Relaxed structures from a DFT study of an O vacancy holding one H in amorphous InGaZnO4

They can include metastable forms and reference structures, such as a clean host or a free molecule. Learned potentials proposed many of the starting structures, and made any amorphous part.

A periodic cell (Ga24HIn24O95Zn24, charge -1), relaxed in r2SCAN:
168
Lattice="12.855 0 0 0 12.855 0 0 0 12.855" pbc="T T T"
O 6.631 10.095 0.018
O 5.465 7.518 0.179
O 11.296 8.689 0.338
O 0.9 7.826 0.411
O 8.276 7.527 0.484
In 2.923 7.937 0.485
O 3.04 10.011 0.513
Zn 4.798 10.839 0.861
O 0.837 3.995 1.007
O 0.257 11.036 1.024
In 7.971 11.572 1.003
Ga 5.893 0.8 1.129
Zn 11.267 10.486 1.14
Zn 8.002 3.386 1.153
In 5.167 5.762 1.322
Ga 6.684 8.555 1.317
Zn 0.74 0.406 1.471
Ga 10.33 1.088 1.512
In 11.68 4.172 1.483
O 11.153 6.111 1.494
Zn 2.453 3.077 1.6
Zn 12.4 7.497 1.715
O 4.394 1.735 1.787
O 9.891 2.905 1.763
Zn 9.391 6.697 1.896
O 6.691 4.568 1.963
O 6.117 12.069 2.055
O 2.358 12.215 2.064
O 7.044 1.936 2.172
O 3.55 6.906 2.152
O 5.247 9.474 2.242
O 7.868 9.845 2.347
O 11.874 0.601 2.396
O 9.132 12.835 2.438
O 3.755 4.282 2.532
O 6.389 7.1 2.821
In 1.445 10.502 2.761
O 1.625 1.8 2.901
O 10.601 10.512 3.021
In 5.509 3.091 3.103
O 0.338 8.566 3.152
In 3.368 0.64 3.313
O 8.967 5.179 3.365
O 9.865 7.826 3.433
Ga 3.086 5.65 3.502
O 11.812 3.865 3.595
Zn 4.672 8.14 3.552
Ga 9.149 9.481 3.605
Zn 7.969 0.997 3.682
O 1.298 6.04 3.712
In 6.215 10.803 3.707
Ga 7.166 5.651 3.751
Zn 10.84 12.369 3.796
Zn 9.814 3.222 3.95
O 2.781 9.324 3.854
In 0.001 1.93 4.21
Zn 11.859 9.475 4.179
Ga 1.709 7.852 4.311
O 0.07 11.189 4.294
O 4.346 11.963 4.465
O 10.814 1.52 4.623
O 4.469 1.972 4.618
O 5.881 4.588 4.561
Ga 0.102 4.94 4.6
O 8.177 2.557 4.846
O 3.544 6.91 4.807
In 9.935 6.328 4.895
O 7.058 12.53 4.867
O 5.471 9.347 5.034
O 8.209 9.887 5.144
O 1.038 3.528 5.301
Zn 3.71 10.3 5.319
O 7.846 6.602 5.424
O 11.915 6.128 5.484
In 5.311 0.44 5.827
O 11.004 8.92 5.786
O 10.199 11.97 5.812
O 0.391 0.654 5.953
Zn 4.951 3.658 5.959
Ga 0.579 11.706 5.982
O 1.216 8.133 6.051
Zn 8.253 11.637 6.11
In 6.973 8.416 6.186
Zn 11.018 0.845 6.41
O 2.204 11.017 6.416
O 9.688 4.942 6.548
O 3.496 4.673 6.641
Zn 12.317 7.723 6.659
Ga 10.708 10.44 6.766
In 8.018 2.483 6.919
Ga 1.908 3.778 6.938
O 5.779 2.217 6.993
In 3.905 6.748 6.954
Ga 8.057 5.688 7.18
O 3.821 9.033 7.237
Ga 1.986 9.365 7.188
O 5.945 6.831 7.281
O 12.353 11.004 7.374
Zn 11.402 5.189 7.534
O 11.752 1.91 7.749
O 0.586 4.787 7.727
H 7.916 11.931 7.661
O 4.7 12.568 7.67
O 2.44 2.207 7.778
Zn 0.761 1.193 7.925
O 6.88 9.609 7.914
O 7.447 4.214 8.102
O 8.43 7.201 8.152
O 11.665 7.024 8.268
O 9.779 9.995 8.262
In 5.079 10.578 8.284
In 4.385 1.831 8.563
O 2.757 6.864 8.7
O 1.146 9.151 8.753
Zn 6.697 7.494 9.023
Ga 8.582 1.138 9.122
In 10.066 8.018 9.146
Ga 8.176 10.659 9.052
Ga 11.407 2.708 9.324
O 0.958 12.562 9.251
O 11.244 4.527 9.426
In 1.058 5.9 9.395
In 12.632 10.565 9.516
Zn 2.74 12.104 9.657
O 3.672 10.512 9.795
O 6.935 1.712 9.889
O 4.717 3.488 9.878
In 2.901 8.621 9.911
O 6.459 11.207 9.906
O 8.929 12.313 9.966
O 9.833 2.122 10.05
In 6.787 3.88 10.126
O 0.07 2.132 10.206
O 5.33 8.263 10.16
O 4.062 0.66 10.282
O 8.335 9.205 10.394
O 11.332 9.094 10.522
O 6.667 5.977 10.578
O 1.873 4.449 10.706
O 11.778 12.023 10.863
In 6.13 0.072 10.976
Ga 0.273 0.43 11.003
Ga 11.187 5.515 10.994
O 12.701 6.584 10.975
O 9.779 6.709 11.041
Zn 6.416 9.569 11.08
Ga 3.553 3.963 11.23
O 1.011 9.695 11.234
Ga 5.056 6.775 11.344
O 3.201 7.258 11.423
Ga 10.071 12.359 11.447
O 1.962 12.389 11.7
Ga 12.65 8.314 11.803
Zn 9.725 2.805 11.855
In 0.636 3.249 11.934
Zn 8.137 6.028 11.913
Ga 3.304 0.784 12.04
In 9.572 8.823 12.043
O 8.125 3.982 12.051
O 11.329 4.031 12.147
O 4.62 5.07 12.231
O 2.914 2.544 12.359
O 10.108 0.986 12.552
Ga 1.576 10.79 12.589
O 7.26 0.416 12.693
O 0.28 1.282 12.678
O 9.697 10.989 12.727
O 4.707 12.672 12.697

A periodic cell (Ga24HIn24O95Zn24, charge -1), relaxed in HSE06:
168
Lattice="12.855 0 0 0 12.855 0 0 0 12.855" pbc="T T T"
O 6.632 10.092 0.013
O 5.503 7.501 0.178
O 11.301 8.687 0.315
O 0.887 7.777 0.372
O 8.293 7.535 0.475
In 2.892 7.93 0.467
O 3.037 9.992 0.508
Zn 4.805 10.819 0.85
O 0.811 3.972 1.009
O 0.264 11.016 1.039
In 7.971 11.562 1.004
Ga 5.895 0.783 1.146
Zn 11.265 10.479 1.133
Zn 7.988 3.385 1.153
In 5.177 5.772 1.325
Ga 6.694 8.56 1.306
Zn 0.724 0.4 1.481
Ga 10.313 1.087 1.508
In 11.665 4.178 1.479
O 11.154 6.108 1.54
Zn 2.433 3.078 1.618
Zn 12.407 7.498 1.7
O 4.396 1.715 1.803
O 9.891 2.907 1.755
Zn 9.392 6.712 1.906
O 6.669 4.558 1.961
O 3.547 6.907 2.117
O 6.127 12.054 2.061
O 2.342 12.215 2.084
O 7.029 1.937 2.182
O 5.262 9.469 2.24
O 7.869 9.844 2.342
O 11.855 0.591 2.373
O 9.12 12.839 2.435
O 3.742 4.286 2.537
O 6.381 7.082 2.829
In 1.433 10.514 2.78
O 1.624 1.795 2.927
O 10.587 10.511 3.015
In 5.489 3.092 3.092
O 0.338 8.574 3.145
In 3.365 0.636 3.315
O 8.951 5.182 3.376
Ga 3.068 5.67 3.47
O 9.843 7.831 3.453
Zn 4.674 8.142 3.542
O 11.821 3.858 3.584
Ga 9.138 9.487 3.61
Zn 7.948 0.987 3.686
O 1.291 6.051 3.704
In 6.21 10.799 3.708
Ga 7.158 5.644 3.766
O 2.767 9.327 3.846
Zn 10.85 12.372 3.788
Zn 9.829 3.206 3.961
In 0.021 1.944 4.236
Zn 11.85 9.485 4.16
Ga 1.699 7.861 4.312
O 0.061 11.197 4.3
O 4.339 11.973 4.463
O 10.856 1.514 4.619
O 4.469 1.966 4.615
O 5.9 4.552 4.56
Ga 0.088 4.953 4.58
O 3.53 6.913 4.785
O 8.216 2.521 4.877
In 9.924 6.324 4.888
O 7.034 12.523 4.878
O 5.468 9.349 5.026
O 8.186 9.884 5.137
O 1.01 3.555 5.323
Zn 3.704 10.303 5.305
O 7.841 6.6 5.446
O 11.906 6.144 5.452
In 5.297 0.442 5.824
O 11.011 8.958 5.776
O 10.196 11.975 5.823
O 0.413 0.652 5.957
Zn 4.93 3.652 5.951
Ga 0.571 11.706 5.986
O 1.219 8.133 6.057
Zn 8.246 11.629 6.11
In 6.956 8.419 6.192
Zn 11.016 0.85 6.411
O 2.191 11.008 6.396
O 9.714 4.957 6.54
O 3.486 4.688 6.63
Zn 12.3 7.733 6.635
Ga 10.717 10.454 6.774
In 7.984 2.464 6.933
Ga 1.901 3.802 6.944
In 3.886 6.759 6.925
O 5.752 2.212 7.005
Ga 8.105 5.679 7.183
O 3.816 9.048 7.242
Ga 1.984 9.371 7.188
O 5.902 6.866 7.259
O 12.359 11.006 7.393
Zn 11.416 5.221 7.553
H 7.914 11.966 7.673
O 4.689 12.572 7.657
O 11.763 1.897 7.756
O 2.438 2.234 7.787
O 0.609 4.818 7.766
Zn 0.773 1.186 7.926
O 6.875 9.648 7.891
O 7.452 4.216 8.091
O 11.587 7.066 8.225
O 8.399 7.189 8.173
O 9.754 10 8.24
In 5.089 10.603 8.276
In 4.364 1.828 8.569
O 2.787 6.861 8.695
O 1.193 9.179 8.776
Zn 6.653 7.432 9.009
Ga 8.175 10.676 9.047
Ga 8.586 1.135 9.133
In 10.032 8.044 9.136
Ga 11.411 2.704 9.319
O 0.976 12.565 9.267
O 11.22 4.516 9.411
In 1.147 5.871 9.439
In 12.648 10.56 9.532
Zn 2.75 12.086 9.695
O 3.705 10.505 9.793
O 6.954 1.712 9.919
O 4.727 3.464 9.9
In 2.965 8.614 9.877
O 6.467 11.226 9.909
O 9.844 2.116 10.045
O 8.944 12.314 9.965
In 6.792 3.867 10.114
O 0.061 2.138 10.222
O 5.346 8.249 10.171
O 4.074 0.661 10.29
O 8.354 9.224 10.395
O 11.33 9.094 10.501
O 6.655 5.947 10.578
O 1.897 4.426 10.748
O 12.711 6.588 10.918
O 11.784 12.027 10.857
In 6.137 0.078 10.987
Ga 0.28 0.428 10.997
Ga 11.198 5.521 10.957
O 9.791 6.713 11.033
Zn 6.44 9.574 11.063
Ga 3.578 3.935 11.264
O 0.986 9.71 11.25
Ga 5.065 6.77 11.359
O 3.216 7.279 11.414
Ga 10.079 12.358 11.448
O 1.978 12.376 11.709
Zn 9.739 2.812 11.845
Ga 12.647 8.311 11.775
In 0.63 3.237 11.944
Zn 8.149 6.023 11.892
Ga 3.311 0.774 12.05
O 8.13 3.978 12.047
In 9.581 8.82 12.033
O 11.341 4.054 12.137
O 4.609 5.081 12.248
O 2.934 2.529 12.382
O 10.109 0.986 12.549
Ga 1.576 10.786 12.601
O 7.253 0.397 12.706
O 0.318 1.271 12.668
O 9.694 10.989 12.725
O 4.716 12.672 12.701

A periodic cell (Ga24HIn24O95Zn24, charge +1), relaxed in r2SCAN:
168
Lattice="12.855 0 0 0 12.855 0 0 0 12.855" pbc="T T T"
O 6.665 10.042 0.036
O 5.736 7.346 0.095
O 3.164 9.964 0.257
O 11.16 8.627 0.395
O 0.884 7.609 0.476
O 8.408 7.661 0.468
In 2.885 7.948 0.505
Zn 4.812 10.803 0.782
O 0.765 3.989 0.968
O 0.332 10.604 1.01
In 7.886 11.551 1.027
Zn 11.274 10.665 1.115
Ga 5.865 0.859 1.182
In 5.189 5.688 1.256
Zn 0.65 0.453 1.367
Ga 10.178 0.939 1.394
Ga 6.734 8.485 1.356
Zn 2.404 3.057 1.524
Zn 8.066 3.408 1.5
Zn 10.04 7.36 1.542
In 11.654 4.093 1.572
O 4.344 1.782 1.717
O 11.659 12.771 1.716
O 9.966 2.756 1.853
O 2.248 12.156 1.884
Zn 0.073 7.029 2.049
O 5.957 12.057 2.001
O 6.592 4.491 2.068
O 11.3 6.029 2.139
O 3.622 6.867 2.07
O 5.204 9.373 2.171
O 6.978 1.907 2.426
O 8.986 12.785 2.394
O 3.697 4.251 2.492
O 7.766 9.905 2.514
O 1.488 1.715 2.757
O 6.431 7.054 2.795
In 1.438 10.474 2.808
O 10.594 10.491 3.039
In 3.296 0.539 3.131
In 5.346 3.069 3.262
O 0.438 8.541 3.28
Ga 3.079 5.654 3.417
O 9.861 7.908 3.395
O 8.911 4.792 3.476
O 1.288 6.07 3.549
Zn 4.793 8.065 3.585
In 5.988 10.819 3.626
Zn 11.259 12.259 3.568
Ga 7.192 5.585 3.723
Ga 9.124 9.542 3.664
Zn 7.963 0.852 3.778
O 11.899 3.725 3.751
O 2.863 9.333 3.858
Zn 9.917 3.114 3.982
Zn 11.816 9.364 4.111
O 0.036 11.247 4.263
O 11.215 1.121 4.397
Ga 1.823 7.875 4.398
O 4.208 11.868 4.415
O 4.203 1.816 4.501
In 0.301 1.982 4.452
In 10.097 6.184 4.521
Ga 0.191 4.959 4.592
O 5.971 4.519 4.656
O 3.548 6.872 4.756
O 6.867 12.491 4.926
O 5.676 9.319 5.032
O 8.784 2.028 5.202
O 1.349 3.688 5.239
O 12.015 6.225 5.341
O 7.98 6.644 5.279
O 8.713 9.893 5.448
Zn 3.696 10.258 5.391
In 5.03 0.453 5.796
O 11.185 8.913 5.829
O 0.815 0.707 5.999
Ga 0.467 11.782 5.995
Zn 10.47 1.236 6.166
O 1.43 7.97 6.189
In 7.142 8.408 6.247
Zn 7.769 11.467 6.218
O 9.912 4.937 6.391
O 2.051 10.976 6.357
Zn 5.431 4.293 6.5
Zn 12.421 7.693 6.651
Ga 10.432 10.338 6.665
O 9.582 12.23 6.686
O 5.611 2.234 6.929
O 3.644 4.848 6.913
Ga 8.323 5.69 6.901
In 7.748 2.417 7.024
Ga 2.072 3.892 6.973
In 3.758 6.949 7.003
O 5.829 7.037 7.211
O 3.816 9.189 7.167
O 12.035 11.197 7.225
Ga 1.937 9.421 7.26
Zn 11.506 5.18 7.441
O 7.196 4.388 7.471
O 11.573 1.946 7.556
O 0.637 4.862 7.617
O 7.061 10.265 7.616
H 9.719 12.342 7.642
O 4.648 12.557 7.683
Zn 0.678 1.268 7.902
O 2.376 2.316 7.869
O 8.415 7.241 7.972
O 11.739 7.004 8.279
In 5.05 10.581 8.35
O 9.8 9.995 8.357
In 4.296 1.835 8.555
O 0.955 9.313 8.74
O 2.573 7.064 8.757
Zn 6.68 7.079 8.966
In 10.076 7.953 9.128
Ga 11.297 2.717 9.182
Ga 8.174 10.627 9.206
O 0.844 12.563 9.184
Ga 8.379 1.28 9.26
In 0.883 5.977 9.343
O 11.329 4.545 9.385
In 12.34 10.636 9.35
Zn 2.621 12.072 9.601
O 3.57 10.474 9.781
O 4.597 3.474 9.88
O 8.867 12.357 9.856
O 9.708 2.293 10.004
O 5.445 8.203 10.035
O 6.413 11.159 9.986
O 12.799 2.13 10.086
In 2.621 8.684 10.095
O 3.958 0.62 10.244
O 6.811 1.787 10.172
O 8.26 9.145 10.348
O 6.692 5.876 10.564
O 11.271 9.103 10.554
O 1.731 4.529 10.691
O 11.661 12.045 10.8
Ga 0.188 0.435 10.913
In 6.425 3.793 10.878
O 9.697 6.68 10.947
In 5.984 0.024 11.048
Ga 11.117 5.511 10.952
O 12.604 6.604 11.02
Zn 6.377 9.46 11.122
Ga 3.383 3.975 11.176
Ga 5.098 6.798 11.282
O 1.011 9.522 11.316
Ga 9.977 12.415 11.406
O 3.295 7.243 11.473
O 1.845 12.366 11.658
Zn 9.618 2.907 11.854
In 0.49 3.28 11.86
Ga 3.197 0.774 11.994
Zn 8.113 6.126 12.002
Ga 12.583 8.267 11.954
In 9.557 8.974 11.952
O 4.73 4.895 12.126
O 11.208 4.116 12.217
O 2.784 2.542 12.3
O 8.042 4.043 12.323
O 9.907 1.062 12.439
O 0.18 1.321 12.566
Ga 1.607 10.76 12.572
O 7.171 0.42 12.746
O 9.629 11.047 12.682
O 4.602 12.691 12.689

A periodic cell (Ga24HIn24O95Zn24, charge +1), relaxed in HSE06:
168
Lattice="12.855 0 0 0 12.855 0 0 0 12.855" pbc="T T T"
O 6.66 10.035 0.041
O 5.849 7.281 0.078
O 11.174 8.638 0.376
O 3.125 9.944 0.366
O 0.849 7.535 0.466
O 8.441 7.691 0.464
In 2.818 7.927 0.493
Zn 4.813 10.776 0.789
O 0.731 3.952 0.965
O 0.334 10.614 1.022
In 7.881 11.542 1.025
Zn 11.274 10.673 1.117
Ga 5.854 0.837 1.192
In 5.204 5.686 1.249
Zn 0.646 0.457 1.38
Ga 10.159 0.943 1.388
Ga 6.757 8.478 1.355
Zn 2.385 3.058 1.539
Zn 8.032 3.385 1.463
Zn 10.055 7.376 1.543
In 11.631 4.095 1.562
O 4.342 1.762 1.731
O 11.648 12.793 1.71
O 9.95 2.762 1.842
O 2.237 12.172 1.92
O 3.63 6.857 2.024
O 5.959 12.038 2.001
O 6.585 4.484 2.071
O 11.295 6.022 2.114
Zn 0.068 7.019 2.075
O 5.236 9.357 2.177
O 6.959 1.902 2.422
O 8.97 12.79 2.378
O 3.688 4.251 2.495
O 7.777 9.91 2.518
O 1.485 1.719 2.784
O 6.435 7.041 2.795
In 1.456 10.476 2.803
O 10.594 10.499 3.041
In 3.291 0.549 3.149
In 5.335 3.068 3.249
O 0.458 8.541 3.279
Ga 3.084 5.675 3.39
O 9.874 7.915 3.401
O 8.912 4.817 3.504
O 1.295 6.068 3.554
Zn 4.814 8.065 3.587
In 5.987 10.816 3.624
Zn 11.283 12.267 3.558
O 11.895 3.721 3.734
Ga 7.187 5.577 3.727
Ga 9.131 9.545 3.667
Zn 7.954 0.853 3.774
O 2.863 9.343 3.859
Zn 9.902 3.136 3.979
Zn 11.833 9.379 4.095
O 0.05 11.247 4.254
O 11.226 1.118 4.411
Ga 1.834 7.887 4.406
O 4.22 11.879 4.414
O 4.222 1.812 4.502
In 0.292 1.986 4.463
In 10.078 6.207 4.542
O 5.961 4.508 4.643
Ga 0.175 4.958 4.571
O 3.548 6.883 4.736
O 6.865 12.489 4.929
O 5.689 9.332 5.033
O 8.78 2.035 5.208
O 1.301 3.691 5.269
O 12.008 6.229 5.314
O 7.964 6.66 5.287
Zn 3.689 10.274 5.388
O 8.714 9.884 5.45
In 5.042 0.456 5.792
O 11.202 8.938 5.813
O 0.813 0.701 5.992
Ga 0.468 11.78 5.986
Zn 10.463 1.233 6.17
O 1.433 7.981 6.195
Zn 7.776 11.46 6.21
In 7.132 8.414 6.25
O 9.912 4.981 6.396
O 2.042 10.969 6.352
Zn 5.415 4.282 6.483
Zn 12.411 7.686 6.628
Ga 10.431 10.335 6.663
O 9.582 12.223 6.691
O 5.602 2.228 6.945
O 3.63 4.873 6.903
Ga 8.315 5.704 6.902
In 7.736 2.424 7.022
Ga 2.062 3.911 6.978
In 3.759 6.965 7.003
O 5.816 7.061 7.208
O 3.817 9.203 7.172
O 12.034 11.199 7.219
Ga 1.94 9.425 7.269
O 7.193 4.39 7.439
Zn 11.499 5.206 7.47
O 11.573 1.944 7.558
O 7.058 10.274 7.622
H 9.708 12.332 7.644
O 0.643 4.88 7.653
O 4.648 12.559 7.665
Zn 0.682 1.268 7.891
O 2.375 2.335 7.866
O 8.404 7.248 7.979
O 11.71 7.035 8.263
In 5.055 10.605 8.346
O 9.8 9.995 8.352
In 4.277 1.828 8.555
O 2.572 7.086 8.759
O 0.991 9.38 8.77
Zn 6.671 7.07 8.961
In 10.068 7.96 9.129
Ga 11.29 2.711 9.179
Ga 8.178 10.637 9.201
O 0.85 12.577 9.19
Ga 8.37 1.281 9.261
In 12.317 10.648 9.322
O 11.288 4.535 9.373
In 0.931 5.96 9.371
Zn 2.617 12.05 9.624
O 3.598 10.465 9.785
O 8.871 12.36 9.844
O 4.596 3.444 9.9
O 9.706 2.281 9.995
O 6.417 11.175 9.984
O 12.777 2.135 10.104
O 5.471 8.189 10.057
In 2.642 8.69 10.096
O 3.959 0.613 10.242
O 6.819 1.781 10.195
O 8.285 9.172 10.356
O 6.687 5.846 10.544
O 11.286 9.11 10.542
O 1.742 4.517 10.724
O 11.656 12.047 10.778
Ga 0.188 0.429 10.901
In 6.422 3.784 10.877
Ga 11.111 5.508 10.932
O 9.7 6.685 10.939
O 12.6 6.597 10.982
In 5.981 0.026 11.056
Zn 6.401 9.471 11.113
Ga 3.392 3.948 11.199
Ga 5.12 6.791 11.293
O 1.062 9.46 11.363
Ga 9.976 12.418 11.398
O 3.332 7.274 11.485
O 1.857 12.333 11.656
Zn 9.617 2.908 11.838
In 0.483 3.265 11.865
Ga 12.582 8.245 11.943
In 9.579 8.988 11.947
Ga 3.193 0.756 11.993
Zn 8.094 6.153 11.991
O 4.731 4.891 12.127
O 11.207 4.119 12.202
O 2.797 2.522 12.312
O 8.028 4.032 12.312
O 9.904 1.061 12.433
O 0.226 1.3 12.55
Ga 1.607 10.743 12.586
O 9.624 11.054 12.675
O 4.6 12.681 12.684
O 7.155 0.401 12.755

A periodic cell (Ga24HIn24O95Zn24, charge +1), relaxed in r2SCAN:
168
Lattice="12.855 0 0 0 12.855 0 0 0 12.855" pbc="T T T"
O 5.56 7.465 0.158
O 8.325 7.546 0.42
O 11.128 8.565 0.426
O 3.129 9.974 0.419
O 0.882 7.679 0.49
In 2.901 7.933 0.489
Zn 4.828 10.782 0.865
O 0.789 3.961 0.973
O 0.3 10.643 1.034
In 7.941 11.535 0.967
Zn 11.254 10.546 1.12
Ga 5.886 0.759 1.19
Zn 8.008 3.325 1.221
Ga 6.742 8.543 1.248
In 5.212 5.753 1.347
Zn 0.656 0.545 1.359
Ga 10.199 0.953 1.372
In 11.662 4.081 1.529
Zn 2.412 3.098 1.591
Zn 9.911 7.239 1.551
O 11.71 0.011 1.748
O 4.365 1.706 1.778
O 9.931 2.783 1.758
O 11.308 6.021 1.946
O 2.206 12.252 1.938
O 6.652 4.463 1.982
Zn 12.794 7.181 2.027
O 3.57 6.898 2.122
O 6.097 11.999 2.076
O 5.316 9.385 2.239
O 7.945 9.77 2.198
O 7.028 1.869 2.308
O 9.038 12.765 2.381
O 3.705 4.263 2.587
In 1.383 10.552 2.823
O 1.484 1.779 2.871
O 6.355 6.944 2.915
O 10.608 10.469 3.035
In 5.43 3.034 3.124
In 3.273 0.602 3.234
O 0.334 8.611 3.311
Ga 2.997 5.685 3.431
O 9.82 7.782 3.415
O 8.944 4.818 3.525
Ga 9.14 9.447 3.54
O 1.209 6.118 3.574
Zn 4.729 8.072 3.563
Zn 11.166 12.285 3.559
Zn 7.941 0.814 3.725
O 11.857 3.777 3.712
In 6.181 10.737 3.721
Ga 7.21 5.504 3.77
O 2.787 9.379 3.826
Zn 9.873 3.086 3.873
O 11.146 1.207 4.318
Zn 11.825 9.512 4.251
Ga 1.748 7.929 4.39
O 0.017 11.353 4.37
O 4.243 11.947 4.398
In 0.2 2.019 4.516
O 4.275 1.958 4.605
Ga 0.099 5.009 4.583
O 6.135 4.276 4.679
In 9.979 6.17 4.711
O 3.452 6.909 4.785
O 8.069 9.825 4.966
O 6.904 12.494 4.962
O 8.697 2.057 5.122
O 5.423 9.292 5.06
O 1.183 3.715 5.335
Zn 3.682 10.302 5.32
O 7.913 6.505 5.45
O 11.932 6.229 5.451
In 5.105 0.437 5.803
O 10.938 9.082 5.857
Zn 10.27 1.028 6.037
Zn 4.85 3.717 5.961
O 1.258 8.15 6.141
Ga 0.516 11.861 6.098
In 7.02 8.379 6.161
Zn 7.982 11.418 6.155
O 9.79 12.038 6.226
O 0.497 0.822 6.256
O 2.144 11.09 6.374
O 9.862 4.89 6.554
Zn 12.269 7.864 6.615
O 3.546 4.813 6.725
H 10.499 3.311 6.912
Ga 10.656 10.57 6.899
O 5.655 2.231 6.951
In 7.759 2.414 6.989
Ga 1.986 3.902 7.029
In 3.845 6.898 6.958
O 10.967 2.493 7.236
Ga 8.257 5.624 7.154
O 3.802 9.171 7.245
Ga 1.952 9.488 7.221
O 5.869 7.04 7.282
Zn 11.54 5.346 7.519
O 7.1 10.251 7.547
O 12.327 11.075 7.45
O 4.664 12.615 7.708
O 2.557 2.337 7.837
O 0.615 4.831 7.804
Zn 1.011 1.221 8.107
O 7.494 4.225 8.107
O 8.405 7.218 8.091
O 11.73 7.142 8.275
In 5.093 10.633 8.262
O 9.791 9.994 8.394
In 4.444 1.826 8.653
O 2.754 6.935 8.732
O 1.177 9.229 8.801
Ga 8.473 1.078 9.104
Ga 11.251 2.769 9.093
Zn 6.687 7.218 9.059
In 10.056 7.985 9.151
Ga 8.186 10.602 9.189
O 1.041 12.503 9.29
O 11.186 4.569 9.367
In 1.086 5.981 9.455
In 12.598 10.494 9.591
O 12.8 2.026 9.752
Zn 2.785 12.038 9.795
O 6.846 1.67 9.91
O 9.761 2.122 9.924
O 4.734 3.496 9.935
O 3.777 10.488 9.877
O 6.445 11.171 9.916
O 8.882 12.271 9.917
In 2.896 8.65 9.974
O 5.329 8.173 10.099
In 6.805 3.831 10.195
O 4.036 0.657 10.357
O 8.223 9.107 10.356
O 6.663 5.914 10.599
O 11.297 9.058 10.61
O 1.871 4.408 10.667
O 11.749 12.022 10.804
Ga 0.236 0.437 10.87
Ga 11.155 5.514 10.947
In 6.066 0.018 11.039
O 12.678 6.564 11.023
O 9.741 6.683 10.988
Zn 6.285 9.506 11.067
Ga 3.548 3.93 11.277
O 0.994 9.597 11.309
Ga 5.036 6.73 11.356
O 3.197 7.236 11.442
Ga 10.05 12.356 11.387
Zn 9.707 2.823 11.753
In 0.571 3.32 11.842
O 1.907 12.387 11.774
Zn 8.137 6.018 11.951
Ga 12.596 8.261 11.96
In 9.528 8.898 11.969
Ga 3.271 0.765 12.124
O 8.121 3.963 12.081
O 11.305 4.048 12.13
O 4.588 5.06 12.273
O 9.962 1.01 12.412
O 2.874 2.536 12.4
O 0.196 1.388 12.457
Ga 1.607 10.754 12.623
O 7.216 0.419 12.726
O 9.68 10.994 12.656
O 6.602 10.092 12.816
O 4.677 12.639 12.751
